Relaxed structures: P-4m2 AlGaAs2(112) [zincblende (110)] on Ia-3 Sc2O3(110)

3 cells of AlGaAs2(112) on 2 of Sc2O3(110), with [20-1] along [001]; the film is strained by +0.5% and +0.4% in the plane and −0.2% along its normal. The learned potential PET-MAD placed the film on the substrate, for up to three pairs of terminations. DFT then relaxed up to 6 Å on each side of the interface, with the rest of the substrate held and the rest of the film rigid, and the same atoms of each slab alone.

The interface (33 Al, 66 As, 33 Ga, 144 O and 96 Sc atoms), relaxed in r2SCAN+rVV10:
372
Lattice="5.6819 8.0354 0 -11.3638 8.0354 0 0 0 56" pbc="T T F"
O -3.457 3.939 7.012
O -6.298 11.974 7.012
O -0.845 1.969 7.093
O -3.686 10.005 7.093
O -5.919 6.439 7.227
O 2.603 6.439 7.227
O -8.202 9.745 7.245
O 0.32 9.745 7.245
Sc 1.154 2.233 7.266
Sc -1.688 10.268 7.266
Sc -1.477 3.997 7.435
Sc -7.118 8.003 7.449
Sc 1.405 8.003 7.449
Sc -4.318 12.033 7.435
O 0.702 4.106 7.575
Sc -4.03 5.791 7.601
O -1.932 6.009 7.595
O -2.139 12.142 7.575
Sc -6.871 13.826 7.601
O -4.773 14.044 7.595
Sc -6.973 10.88 8.606
Sc 1.55 10.88 8.606
O -8.107 7.025 8.841
O 0.416 7.025 8.841
Sc -6.882 5.304 8.916
Sc 1.641 5.304 8.916
O -6.138 8.913 8.899
O 2.385 8.913 8.899
O -10.431 9.222 8.921
O -1.908 9.222 8.921
Sc -1.226 1.265 8.998
Sc -4.067 9.301 8.998
O -4.878 4.728 9.145
O -7.719 12.763 9.145
O -2.062 3.25 9.202
Sc -1.66 7.117 9.248
O -3.774 7.262 9.159
O 4.749 7.262 9.159
O -4.903 11.286 9.202
Sc -4.501 15.153 9.248
O 0.826 4.019 10.405
O -2.015 12.054 10.405
Sc -7.327 8.178 10.542
Sc 1.195 8.178 10.542
O -7.861 10.264 10.479
O 0.662 10.264 10.479
O -2.176 5.679 10.689
O -5.017 13.715 10.689
Sc 1.421 2.01 10.78
Sc -4.273 6.023 10.764
Sc 4.25 6.023 10.764
O -6.356 6.352 10.804
O 2.167 6.352 10.804
Sc -1.42 10.045 10.78
O -0.673 1.783 11.005
Sc -1.213 3.865 11.003
O -3.514 9.818 11.005
Sc -4.054 11.9 11.003
O -9.325 8.019 11.074
O -0.803 8.019 11.074
Sc -6.9 4.879 12.226
Sc 1.623 4.879 12.226
O -3.659 7.308 12.311
O 4.864 7.308 12.311
O -6.5 8.759 12.316
O 2.023 8.759 12.316
O -4.743 4.787 12.385
O -7.584 12.823 12.385
Sc -1.623 6.744 12.475
Sc -7.305 10.762 12.475
Sc 1.218 10.762 12.475
Sc -4.464 14.78 12.475
O 1.902 2.818 12.633
O -2.428 3.15 12.565
O -0.413 5.013 12.638
O -0.939 10.853 12.633
O -5.269 11.186 12.565
O -3.254 13.048 12.638
Sc -1.623 1.148 12.723
Sc -4.464 9.183 12.723
O -9.194 7.935 13.892
O -0.671 7.935 13.892
O -6.621 5.987 13.966
O 1.902 5.987 13.966
Sc -4.464 6.17 13.966
Sc 4.059 6.17 13.966
O -0.413 2.155 14.141
O -3.254 10.191 14.141
Sc -1.421 4.018 14.214
Sc -7.102 8.035 14.214
Sc 1.42 8.035 14.214
Sc -4.261 12.053 14.214
O -2.428 5.88 14.288
O -5.269 13.916 14.288
O -5.011 8.136 14.536
O 3.512 8.136 14.536
Sc -9.741 9.901 14.463
Sc -1.218 9.901 14.463
O -7.584 10.084 14.463
O 0.939 10.084 14.463
Sc -9.741 6.888 15.706
Sc -1.218 6.888 15.706
O -2.428 3.023 15.79
O -4.743 5.217 15.796
O -5.269 11.058 15.79
O -7.584 13.253 15.796
O -0.413 4.885 15.864
O -3.254 12.921 15.864
Sc -1.218 1.291 15.954
O 1.902 3.248 16.044
Sc -6.9 5.309 15.954
Sc 1.623 5.309 15.954
Sc -4.059 9.327 15.954
O -0.939 11.283 16.044
O -7.705 7.311 16.113
O 0.818 7.311 16.113
O -10.546 8.762 16.118
O -2.023 8.762 16.118
Sc -4.464 3.157 16.202
Sc -7.305 11.192 16.202
Sc -1.623 4.161 17.445
O -2.17 6.255 17.445
O -4.864 8.032 17.372
O 3.659 8.032 17.372
Sc -4.464 12.197 17.445
O -5.011 14.29 17.445
O -7.852 9.715 17.62
O 0.671 9.715 17.62
Sc 1.42 2.009 17.694
Sc -4.261 6.027 17.694
Sc 4.261 6.027 17.694
Sc -1.421 10.044 17.694
O -0.671 2.338 17.767
O -3.512 10.374 17.767
O -6.353 5.798 17.942
O 2.17 5.798 17.942
Sc -6.9 7.892 17.942
Sc 1.623 7.892 17.942
O -3.659 4.021 18.016
O -6.5 12.056 18.016
Sc -1.218 0.861 19.185
Sc -4.059 8.896 19.185
O 2.023 3.291 19.27
O -0.818 4.742 19.275
O -10.425 8.805 19.344
O -1.902 8.805 19.344
O -0.818 11.326 19.27
O -3.659 12.777 19.275
Sc -1.623 6.744 19.433
Sc -7.305 10.762 19.433
Sc 1.218 10.762 19.433
Sc -4.464 14.78 19.433
O -8.11 7.168 19.523
O 0.413 7.168 19.523
O -3.78 6.836 19.592
O 4.743 6.836 19.592
O -6.095 9.03 19.597
O 2.428 9.03 19.597
Sc -7.305 5.165 19.682
Sc 1.218 5.165 19.682
O -0.939 1.969 20.925
Sc 1.218 2.152 20.925
O -3.512 3.917 20.851
O -3.78 10.005 20.925
Sc -1.623 10.188 20.925
O -6.353 11.952 20.851
O -6.095 6.173 21.099
O 2.428 6.173 21.099
Sc -1.421 4.018 21.173
Sc -7.102 8.035 21.173
Sc 1.42 8.035 21.173
O -8.11 9.898 21.247
O 0.413 9.898 21.247
Sc -4.261 12.053 21.173
Sc -4.059 5.883 21.422
O -1.902 6.066 21.422
Sc -6.9 13.919 21.422
O -4.743 14.101 21.422
O 0.671 4.119 21.495
O -2.17 12.154 21.495
Sc 1.6 10.894 22.647
O -8.133 7.02 22.721
O -10.44 9.207 22.741
Sc -6.907 10.898 22.657
O 0.409 7.038 22.764
O -6.063 8.915 22.751
O 2.424 8.901 22.8
O -1.913 9.267 22.831
Sc -1.221 1.26 22.895
Sc -6.843 5.323 22.883
Sc 1.601 5.309 22.914
Sc -4.059 9.347 22.914
O -4.835 4.74 23.031
O -3.739 7.274 22.987
O 4.743 7.26 22.976
O -7.727 12.797 23.016
O -2.022 3.277 23.056
Sc -10.161 7.199 23.132
O -4.828 11.381 23.077
Sc -1.62 7.191 23.16
O -7.954 10.213 24.229
Sc -7.324 8.196 24.322
O -1.902 12.041 24.32
O 0.803 4.036 24.44
Sc 1.266 8.168 24.428
O 0.598 10.254 24.359
O -1.986 5.72 24.632
Sc 4.202 5.954 24.576
O -5.073 13.803 24.62
Sc -4.235 5.986 24.687
O 2.202 6.321 24.725
O -6.312 6.382 24.661
Sc -9.91 10.026 24.707
Sc -1.242 3.829 24.809
Sc -1.419 10.049 24.753
Sc -3.875 12.048 24.813
O -0.666 1.696 24.903
O -3.563 10.001 24.982
O -9.351 8.012 25.057
O -0.788 8.083 25.091
O -6.353 8.956 25.833
O -7.419 12.538 25.844
O -3.532 7.293 26.036
O 2.243 8.857 25.991
O -4.803 4.694 26.084
Sc 1.821 4.75 26.128
Sc -6.816 4.954 26.103
Sc 1.29 10.79 26.249
O -2.425 3.243 26.262
O -3.141 13.238 26.292
Sc -4.45 14.719 26.327
Sc -1.586 6.818 26.359
Sc -4.516 8.968 26.433
O -9.337 10.746 26.49
Sc -7.305 10.689 26.495
Sc -1.677 1.309 26.597
O -0.984 10.933 26.709
O 0.106 5.707 27.001
O 4.877 7.417 26.977
O -5.403 10.494 27.592
Al 4.586 6.716 28.633
As -6.348 7.377 28.627
Ga -1.106 10.517 28.629
As 3.076 4.75 28.741
As -2.672 8.675 28.692
As -0.67 3.109 28.79
Ga 0.601 5.219 28.825
As 1.263 9.962 28.861
As -4.472 14.118 28.983
Al -5.091 9.594 29.061
Al -2.917 3.716 29.337
Ga -8.586 7.849 29.369
As -1.631 12.052 30.632
Ga -5.984 6.085 30.707
As 0.152 6.732 30.737
As 4.022 8.028 30.724
As -3.587 5.488 30.816
Al -2.179 7.501 30.769
Ga -7.878 11.61 30.831
Al -0.281 2.001 30.882
Ga 1.677 8.667 30.872
As -9.23 9.55 30.913
Al -3.963 12.755 30.879
As -5.527 10.882 31.002
Al -1.206 10.805 32.746
As -0.746 3.41 32.83
Ga -3.116 4.077 32.824
Al 0.642 5.437 32.787
Ga 4.493 6.764 32.786
As -6.404 7.392 32.783
As -2.623 8.79 32.809
As 1.148 10.092 32.81
As -4.49 14.136 32.836
As 3.012 4.811 32.865
Al -8.749 8.099 32.851
Ga -5 9.408 32.864
Ga -0.254 2.077 34.815
As -3.581 5.433 34.812
Al -5.944 6.096 34.808
As 0.22 6.764 34.81
Ga -2.148 7.434 34.815
As 3.995 8.112 34.812
Al 1.632 8.774 34.808
As -9.25 9.442 34.81
As -5.475 10.79 34.812
Al -7.838 11.452 34.808
As -1.674 12.121 34.81
Ga -4.042 12.791 34.815
As -0.747 3.422 36.809
Al -3.11 4.084 36.805
As 3.054 4.753 36.808
Ga 0.686 5.422 36.812
Al 4.466 6.763 36.805
As -6.416 7.431 36.808
Ga -8.784 8.101 36.812
As -2.641 8.779 36.809
Al -5.004 9.441 36.805
As 1.16 10.11 36.808
Ga -1.208 10.779 36.812
As -4.535 14.136 36.809
Al -0.276 2.073 38.803
As -3.582 5.42 38.806
Ga -5.95 6.09 38.81
As 0.193 6.768 38.807
Al -2.17 7.43 38.803
As 3.994 8.098 38.806
Ga 1.626 8.768 38.81
As -9.276 9.446 38.807
As -5.476 10.777 38.806
Ga -7.844 11.446 38.81
As -1.701 12.125 38.807
Al -4.064 12.787 38.803
As -0.748 3.409 40.803
Ga -3.116 4.078 40.808
As 3.027 4.756 40.805
Al 0.664 5.418 40.8
Ga 4.46 6.757 40.808
As -6.442 7.435 40.805
Al -8.806 8.097 40.8
As -2.642 8.765 40.803
Ga -5.01 9.435 40.808
As 1.133 10.113 40.805
Al -1.23 10.775 40.8
As -4.536 14.123 40.803
Ga -0.282 2.067 42.806
As -3.608 5.424 42.802
Al -5.972 6.086 42.798
As 0.192 6.754 42.801
Ga -2.176 7.424 42.806
As 3.967 8.102 42.802
Al 1.604 8.764 42.798
As -9.277 9.433 42.801
As -5.502 10.78 42.802
Al -7.866 11.443 42.798
As -1.702 12.111 42.801
Ga -4.07 12.781 42.806
As -0.755 3.383 44.822
Al -3.117 4.073 44.775
As 3.044 4.738 44.801
Ga 0.668 5.396 44.785
Al 4.459 6.752 44.775
As -6.426 7.416 44.801
Ga -8.802 8.075 44.785
As -2.649 8.74 44.822
Al -5.011 9.43 44.775
As 1.15 10.095 44.801
Ga -1.227 10.753 44.785
As -4.543 14.097 44.822
As -3.595 5.432 46.767
As 0.187 6.769 46.784
As 3.981 8.11 46.767
As -9.283 9.447 46.784
As -5.489 10.789 46.767
As -1.708 12.125 46.784
Al -0.28 2.084 46.887
Ga -5.969 6.099 46.863
Al -2.174 7.441 46.887
Ga 1.607 8.777 46.863
Ga -7.863 11.456 46.863
Al -4.068 12.798 46.887
Ga -2.991 3.683 48.329
Al 0.811 5.029 48.345
Al -8.659 7.708 48.345
Ga -4.885 9.04 48.329
Al -1.083 10.386 48.345
Ga -6.779 14.397 48.329
As -0.705 3.256 48.999
As 3.099 4.576 49.01
As -6.37 7.254 49.01
As -2.599 8.613 48.999
As 1.205 9.932 49.01
As -4.493 13.97 48.999

The strained slab of P-4m2 AlGaAs2(112) [zincblende (110)] alone (33 Al, 66 As and 33 Ga atoms), relaxed in r2SCAN+rVV10:
132
Lattice="5.6819 8.0354 0 -11.3638 8.0354 0 0 0 33.6" pbc="T T F"
As -0.71 3.28 6.601
As 3.08 4.594 6.594
As -6.389 7.271 6.593
As -2.604 8.636 6.6
As 1.184 9.95 6.593
As -4.496 13.995 6.601
Al -3 3.697 7.276
Ga 0.801 5.049 7.273
Ga -8.667 7.728 7.273
Al -4.893 9.055 7.276
Ga -1.094 10.406 7.273
Al -6.786 14.412 7.276
Al -0.298 2.103 8.72
Ga -5.973 6.12 8.74
Al -2.192 7.46 8.72
Ga 1.602 8.798 8.74
Ga -7.867 11.477 8.74
Al -4.086 12.817 8.72
As -3.606 5.448 8.824
As 0.176 6.791 8.834
As 3.969 8.127 8.824
As -9.293 9.47 8.834
As -5.5 10.806 8.824
As -1.718 12.148 8.834
As -0.747 3.402 10.788
Ga -3.117 4.083 10.832
As 3.029 4.752 10.795
Al 0.661 5.422 10.827
Ga 4.459 6.762 10.832
As -6.44 7.43 10.795
Al -8.808 8.101 10.826
As -2.641 8.758 10.787
Ga -5.011 9.44 10.832
As 1.135 10.109 10.795
Al -1.233 10.779 10.826
As -4.534 14.116 10.788
Ga -0.275 2.086 12.811
As -3.602 5.442 12.807
Al -5.965 6.104 12.803
As 0.199 6.773 12.806
Ga -2.169 7.443 12.811
As 3.974 8.121 12.807
Al 1.611 8.783 12.803
As -9.271 9.451 12.806
As -5.496 10.799 12.807
Al -7.859 11.461 12.803
As -1.695 12.13 12.806
Ga -4.063 12.799 12.811
As -0.768 3.431 14.805
Al -3.131 4.093 14.801
As 3.033 4.762 14.804
Ga 0.665 5.431 14.808
Al 4.445 6.771 14.801
As -6.437 7.44 14.804
Ga -8.805 8.11 14.808
As -2.662 8.788 14.805
Al -5.025 9.45 14.801
As 1.139 10.118 14.804
Ga -1.229 10.788 14.808
As -4.556 14.145 14.805
Al -0.297 2.082 16.799
As -3.603 5.429 16.802
Ga -5.971 6.098 16.806
As 0.172 6.776 16.803
Al -2.191 7.439 16.799
As 3.973 8.107 16.802
Ga 1.605 8.777 16.806
As -9.298 9.455 16.803
As -5.497 10.786 16.802
Ga -7.865 11.455 16.806
As -1.722 12.133 16.803
Al -4.085 12.796 16.799
As -0.769 3.417 18.799
Ga -3.137 4.087 18.804
As 3.006 4.765 18.8
Al 0.643 5.427 18.796
Ga 4.439 6.766 18.804
As -6.464 7.444 18.8
Al -8.827 8.106 18.796
As -2.663 8.774 18.799
Ga -5.031 9.444 18.804
As 1.112 10.122 18.8
Al -1.251 10.784 18.796
As -4.557 14.131 18.799
Ga -0.303 2.076 20.801
As -3.63 5.432 20.798
Al -5.993 6.094 20.794
As 0.171 6.763 20.797
Ga -2.197 7.433 20.801
As 3.946 8.111 20.798
Al 1.583 8.773 20.794
As -9.299 9.441 20.797
As -5.524 10.789 20.798
Al -7.887 11.451 20.794
As -1.723 12.12 20.797
Ga -4.091 12.79 20.801
As -0.776 3.392 22.818
Al -3.138 4.082 22.771
As 3.023 4.747 22.797
Ga 0.646 5.405 22.78
Al 4.438 6.76 22.771
As -6.447 7.425 22.797
Ga -8.824 8.083 22.78
As -2.67 8.748 22.818
Al -5.032 9.439 22.771
As 1.129 10.104 22.797
Ga -1.248 10.762 22.78
As -4.564 14.105 22.818
As -3.616 5.441 24.763
As 0.165 6.777 24.78
As 3.96 8.119 24.763
As -9.305 9.456 24.78
As -5.51 10.798 24.763
As -1.729 12.134 24.78
Al -0.302 2.092 24.883
Ga -5.99 6.108 24.859
Al -2.196 7.449 24.883
Ga 1.586 8.786 24.859
Ga -7.884 11.465 24.859
Al -4.09 12.806 24.883
Ga -3.013 3.691 26.325
Al 0.789 5.038 26.341
Al -8.68 7.716 26.341
Ga -4.907 9.049 26.325
Al -1.105 10.395 26.341
Ga -6.801 14.405 26.325
As -0.727 3.265 26.995
As 3.078 4.584 27.005
As -6.392 7.263 27.005
As -2.62 8.622 26.995
As 1.184 9.941 27.005
As -4.514 13.979 26.995

The interface (33 Al, 66 As, 33 Ga, 144 O and 96 Sc atoms), relaxed in r2SCAN+rVV10:
372
Lattice="5.6819 8.0354 0 -11.3638 8.0354 0 0 0 56" pbc="T T F"
O -8.208 6.831 7.049
O 0.315 6.831 7.049
O 0.885 1.275 7.055
O -6.112 9.026 7.14
O 2.411 9.026 7.14
O -1.956 9.31 7.055
Sc -3.897 2.942 7.171
O -4.955 4.7 7.212
Sc -6.738 10.978 7.171
O -7.796 12.736 7.212
Sc -6.881 5.369 7.333
Sc 1.642 5.369 7.333
Sc -1.196 1.28 7.356
O -1.998 3.292 7.368
O -3.697 7.355 7.412
O 4.826 7.355 7.412
Sc -4.037 9.315 7.356
O -4.838 11.327 7.368
Sc -10.138 7.319 7.5
Sc -1.615 7.319 7.5
O 0.819 4.048 8.535
O -2.022 12.084 8.535
Sc -7.284 8.191 8.553
Sc 1.239 8.191 8.553
O -7.834 10.309 8.694
O 0.689 10.309 8.694
O -2.148 5.714 8.844
Sc -4.203 6.022 8.794
O -4.989 13.749 8.844
Sc -7.044 14.057 8.794
Sc 1.431 2.044 8.858
Sc -1.41 10.079 8.858
O -6.322 6.366 8.961
O 2.201 6.366 8.961
O -0.637 1.825 9.223
Sc -1.215 3.912 9.155
O -9.348 8.085 9.214
O -0.825 8.085 9.214
O -3.478 9.86 9.223
Sc -4.056 11.947 9.155
Sc -6.876 4.875 10.425
Sc 1.647 4.875 10.425
O -4.745 4.79 10.542
O -3.662 7.302 10.472
O 4.861 7.302 10.472
O -6.51 8.752 10.455
O 2.013 8.752 10.455
O -7.586 12.826 10.542
Sc -1.639 6.75 10.643
Sc -4.48 14.786 10.643
O -2.433 3.157 10.726
Sc -7.302 10.771 10.668
Sc 1.221 10.771 10.668
O -5.274 11.193 10.726
O 1.902 2.85 10.801
O -0.4 5.02 10.801
O -0.94 10.886 10.801
O -3.241 13.055 10.801
Sc -4.477 9.169 10.893
Sc 4.046 9.169 10.893
O -9.194 7.935 12.037
O -0.671 7.935 12.037
O -6.621 5.987 12.111
O 1.902 5.987 12.111
Sc -4.464 6.17 12.111
Sc 4.059 6.17 12.111
O -0.413 2.155 12.286
O -3.254 10.191 12.286
Sc -1.421 4.018 12.36
O -2.428 5.88 12.433
Sc -7.102 8.035 12.36
Sc 1.42 8.035 12.36
Sc -4.261 12.053 12.36
O -5.269 13.916 12.433
Sc -9.741 9.901 12.608
Sc -1.218 9.901 12.608
O -7.584 10.084 12.608
O 0.939 10.084 12.608
O -5.011 8.136 12.682
O 3.512 8.136 12.682
O -2.428 3.023 13.936
O -4.743 5.217 13.941
Sc -9.741 6.888 13.851
Sc -1.218 6.888 13.851
O -5.269 11.058 13.936
O -7.584 13.253 13.941
O -0.413 4.885 14.009
O -3.254 12.921 14.009
Sc -1.218 1.291 14.099
Sc -6.9 5.309 14.099
Sc 1.623 5.309 14.099
Sc -4.059 9.327 14.099
O 1.902 3.248 14.189
O -0.939 11.283 14.189
Sc -4.464 3.157 14.348
O -7.705 7.311 14.258
O 0.818 7.311 14.258
O -10.546 8.762 14.263
O -2.023 8.762 14.263
Sc -7.305 11.192 14.348
O -4.864 8.032 15.517
O 3.659 8.032 15.517
Sc -1.623 4.161 15.591
O -2.17 6.255 15.591
Sc -4.464 12.197 15.591
O -5.011 14.29 15.591
Sc 1.42 2.009 15.839
Sc -4.261 6.027 15.839
Sc 4.261 6.027 15.839
O -7.852 9.715 15.765
O 0.671 9.715 15.765
Sc -1.421 10.044 15.839
O -0.671 2.338 15.913
O -3.512 10.374 15.913
O -6.353 5.798 16.087
O 2.17 5.798 16.087
Sc -6.9 7.892 16.087
Sc 1.623 7.892 16.087
O -3.659 4.021 16.161
O -6.5 12.056 16.161
Sc -1.218 0.861 17.331
Sc -4.059 8.896 17.331
O 2.023 3.291 17.415
O -0.818 4.742 17.42
O -0.818 11.326 17.415
O -3.659 12.777 17.42
O -10.425 8.805 17.489
O -1.902 8.805 17.489
Sc -1.623 6.744 17.579
Sc -7.305 10.762 17.579
Sc 1.218 10.762 17.579
Sc -4.464 14.78 17.579
O -3.78 6.836 17.737
O 4.743 6.836 17.737
O -8.11 7.168 17.669
O 0.413 7.168 17.669
O -6.095 9.03 17.742
O 2.428 9.03 17.742
Sc -7.305 5.165 17.827
Sc 1.218 5.165 17.827
O -3.512 3.917 18.996
O -6.353 11.952 18.996
O -0.939 1.969 19.07
Sc 1.218 2.152 19.07
O -3.78 10.005 19.07
Sc -1.623 10.188 19.07
O -6.095 6.173 19.245
O 2.428 6.173 19.245
Sc -1.421 4.018 19.319
Sc -7.102 8.035 19.319
Sc 1.42 8.035 19.319
Sc -4.261 12.053 19.319
O -8.11 9.898 19.392
O 0.413 9.898 19.392
O 0.671 4.119 19.641
Sc -4.059 5.883 19.567
O -1.902 6.066 19.567
O -2.17 12.154 19.641
Sc -6.9 13.919 19.567
O -4.743 14.101 19.567
Sc -4.059 2.87 20.81
Sc -6.9 10.905 20.81
O -8.11 7.04 20.895
O 0.413 7.04 20.895
O -10.425 9.235 20.9
O -1.902 9.235 20.9
O -6.095 8.903 20.968
O 2.428 8.903 20.968
Sc -1.218 1.291 21.058
Sc -6.9 5.309 21.058
Sc 1.623 5.309 21.058
O -3.78 7.266 21.148
O 4.743 7.266 21.148
Sc -4.059 9.327 21.058
O -2.023 3.294 21.217
O -4.864 4.745 21.222
O -4.864 11.329 21.217
O -7.705 12.78 21.222
Sc -10.146 7.174 21.306
Sc -1.623 7.174 21.306
O 0.794 4.036 22.467
O -7.837 10.246 22.533
O -2.052 12.049 22.465
Sc -7.28 8.171 22.561
Sc 1.214 8.184 22.572
O 0.673 10.287 22.57
O -2.187 5.695 22.747
O -4.983 13.744 22.691
Sc 1.426 2.036 22.76
Sc -4.268 6.008 22.764
O -6.346 6.346 22.81
Sc -1.397 10.023 22.781
Sc -7.09 14.058 22.805
O 2.194 6.379 22.861
O -3.512 9.828 23.005
Sc -4.063 11.943 22.99
O -0.661 1.779 23.053
Sc -1.219 3.859 23.055
O -9.328 8.04 23.08
O -0.835 8.039 23.096
Sc 1.645 4.913 24.308
Sc -1.228 12.899 24.254
O -4.797 4.705 24.353
O 4.978 7.24 24.436
O -3.789 7.327 24.418
O -6.434 8.745 24.425
O 1.955 8.819 24.431
O -7.572 12.836 24.431
Sc -7.301 10.755 24.549
Sc -4.391 14.849 24.496
O 1.929 2.841 24.627
Sc -1.64 6.706 24.617
Sc 1.157 10.727 24.603
O -5.274 11.231 24.565
O -2.436 3.104 24.714
O -0.413 4.983 24.724
Sc -4.452 9.244 24.651
O -0.973 10.77 24.721
O -3.335 13.032 24.747
Sc -1.506 1.17 24.934
O -6.678 6.158 25.659
O -9.223 8.016 25.815
Sc -4.555 6.114 25.874
O 1.932 6.071 25.929
O -0.656 7.954 25.895
Sc 4.012 6.215 26.017
O -2.604 5.68 26.062
O -3.385 10.137 26.099
Sc -4.251 11.982 26.145
O -0.295 2.292 26.247
Sc -1.466 4.027 26.203
Sc 1.48 7.982 26.248
Sc -7.177 7.993 26.339
O 3.546 8.074 26.407
Sc -1.35 9.685 26.437
Sc -9.625 9.888 26.364
O -7.566 10.062 26.406
O 0.656 10.102 26.836
O -5.468 13.659 26.91
O -5.32 7.361 27.364
Al -4.758 14.116 28.511
As 2.351 4.161 28.605
As -3.25 4.378 28.605
As -9.005 8.136 28.743
Ga 1.158 10.342 28.711
As -3.079 12.298 28.656
Al -4.555 6.703 28.808
As -2.79 8.37 28.759
As 2.226 8.151 28.964
Ga -4.195 10.226 29.257
Ga 1.216 2.148 29.382
Al 1.142 6.114 29.416
As -6.139 14.191 30.619
Al -2.083 4.235 30.738
As -6.084 6.304 30.719
As -6.157 10.224 30.719
As -0.376 10.356 30.73
Al -7.599 12.224 30.671
Ga 3.785 8.121 30.79
Ga -7.611 8.207 30.784
Al -1.815 12.321 30.756
As -0.635 2.205 30.862
Ga -1.764 8.358 30.908
As -0.63 6.18 30.966
As 2.4 4.189 32.743
As -3.291 12.278 32.739
Ga -4.765 14.244 32.716
Al 0.927 2.219 32.795
As -3.349 4.231 32.819
Ga 0.976 6.194 32.832
Ga -4.735 6.262 32.778
As -9.029 8.239 32.783
As 2.364 8.223 32.797
As -3.32 8.282 32.801
Al -4.741 10.279 32.772
Al 0.959 10.261 32.771
As -0.474 2.209 34.773
Ga -1.895 4.218 34.778
As -6.169 6.236 34.775
As -0.487 6.236 34.775
Al -7.581 8.243 34.771
Al -1.899 8.243 34.771
Al 3.783 8.243 34.771
As -6.156 10.244 34.773
As -0.474 10.244 34.773
Ga -7.577 12.254 34.778
Ga -1.895 12.253 34.778
As -6.168 14.271 34.775
Ga 0.946 2.217 36.776
As -3.328 4.234 36.773
As 2.354 4.234 36.773
Al -4.74 6.242 36.768
Al 0.942 6.242 36.768
As -8.997 8.242 36.771
As -3.315 8.242 36.771
As 2.367 8.242 36.771
Ga -4.736 10.252 36.776
Ga 0.946 10.252 36.776
As -3.328 12.27 36.773
Al -4.74 14.277 36.768
As -0.487 2.233 38.77
Al -1.899 4.24 38.766
As -6.156 6.241 38.769
As -0.474 6.241 38.769
Ga -7.577 8.251 38.773
Ga -1.895 8.251 38.773
Ga 3.787 8.251 38.773
As -6.169 10.268 38.77
As -0.487 10.268 38.77
Al -7.581 12.276 38.766
Al -1.899 12.276 38.766
As -6.156 14.276 38.769
Al 0.942 2.239 40.764
As -3.315 4.24 40.766
As 2.367 4.24 40.766
Ga -4.736 6.249 40.771
Ga 0.946 6.249 40.771
As -9.01 8.267 40.768
As -3.328 8.267 40.768
As 2.354 8.267 40.768
Al -4.74 10.274 40.764
Al 0.942 10.274 40.764
As -3.315 12.275 40.766
Ga -4.736 14.284 40.771
As -0.474 2.238 42.764
Ga -1.895 4.248 42.769
As -6.169 6.265 42.765
As -0.487 6.265 42.765
Al -7.581 8.273 42.761
Al -1.899 8.273 42.761
Al 3.783 8.273 42.761
As -6.156 10.274 42.764
As -0.474 10.273 42.764
Ga -7.577 12.283 42.769
Ga -1.895 12.283 42.769
As -6.169 14.3 42.765
Ga 0.965 2.243 44.748
Al -4.732 6.252 44.738
Al 0.95 6.252 44.738
Ga -4.717 10.278 44.748
Ga 0.965 10.278 44.748
Al -4.731 14.287 44.738
As -3.293 4.255 44.785
As 2.389 4.255 44.785
As -8.986 8.257 44.764
As -3.304 8.257 44.764
As 2.378 8.257 44.764
As -3.293 12.29 44.785
As -0.49 2.239 46.747
As -6.172 6.25 46.73
As -0.49 6.25 46.73
As -6.171 10.274 46.747
As -0.49 10.274 46.747
As -6.172 14.285 46.73
Al -1.91 4.24 46.85
Ga -7.592 8.265 46.826
Ga -1.91 8.265 46.826
Ga 3.772 8.265 46.826
Al -7.592 12.276 46.85
Al -1.91 12.276 46.85
Al 1.358 2.23 48.308
Ga -4.321 6.263 48.293
Ga 1.36 6.263 48.293
Al -4.324 10.265 48.308
Al 1.358 10.265 48.308
Ga -4.322 14.299 48.293
As -3.157 4.25 48.962
As 2.525 4.25 48.962
As -8.815 8.259 48.973
As -3.133 8.259 48.973
As 2.549 8.259 48.973
As -3.157 12.286 48.962
